Relaxed point defects in CdSnSe2 (Pnma)

Each is one defect in a periodic cell, named by the atoms that it adds and removes. Nearby atoms may have rearranged, and its site needn't be the most stable one. Unless it was free, the lattice is the bulk crystal's, which may come from another functional.

One Cd vacancy (Cd15Se32Sn16), relaxed in r2SCAN:
63
Lattice="6.5788 -8.4959 0 6.5788 8.4959 0 13.1576 0 16.4358" pbc="T T T"
Sn 8.017 -2.962 0.881
Sn 7.898 1.263 1.06
Sn 7.914 5.426 1.078
Sn 8.14 -7.251 1.326
Se 10.651 -3.103 1.319
Se 4.026 -2.991 1.405
Se 10.586 1.093 1.435
Se 4.068 1.555 2.466
Se 7.278 -5.124 2.728
Se 7.421 3.333 2.742
Se 7.495 -0.958 2.788
Cd 11.154 3.305 2.756
Cd 11.25 -1.056 2.878
Cd 4.822 -0.995 2.908
Se 13.957 -0.963 2.868
Se 10.668 -5.893 4.635
Cd 14.611 3.06 5.22
Cd 8.018 3.107 5.266
Cd 8.08 -1.126 5.381
Cd 14.597 -1.095 5.414
Se 10.726 3.175 5.405
Se 10.774 -1.066 5.508
Se 10.726 7.25 5.474
Se 7.289 1.021 6.721
Se 14.002 5.181 6.724
Se 13.956 -3.257 6.79
Se 13.905 1.049 6.812
Sn 17.752 1.018 6.864
Sn 11.212 1.114 7.174
Sn 11.339 5.177 7.268
Sn 11.417 -2.965 7.509
Sn 15.073 -5.356 9.223
Sn 15.126 -1.161 9.213
Sn 8.509 -1.112 9.23
Sn 15.109 3.095 9.17
Se 12.394 -1.208 9.634
Se 18.994 -1.11 9.581
Se 12.44 3.154 9.639
Se 12.417 -5.32 9.674
Se 15.581 -7.488 10.978
Se 15.589 -3.238 11.019
Cd 18.289 -3.201 11.046
Se 15.539 0.969 10.97
Cd 18.237 1.003 10.985
Cd 11.681 1.059 11.05
Se 15.594 5.255 10.974
Cd 11.698 -3.303 11.213
Se 18.897 -3.175 13.628
Cd 15.012 -3.136 13.64
Se 12.264 1.029 13.614
Cd 14.926 1.082 13.59
Se 18.88 1.093 13.556
Cd 21.563 1.129 13.575
Cd 15.018 5.315 13.561
Se 18.893 5.298 13.773
Se 15.761 -1 14.97
Se 22.212 -1.032 14.96
Se 15.707 3.198 14.985
Se 22.3 3.213 15.01
Sn 18.405 -5.379 15.347
Sn 18.423 -1.047 15.311
Sn 18.367 3.175 15.428
Sn 24.794 -1.181 15.728
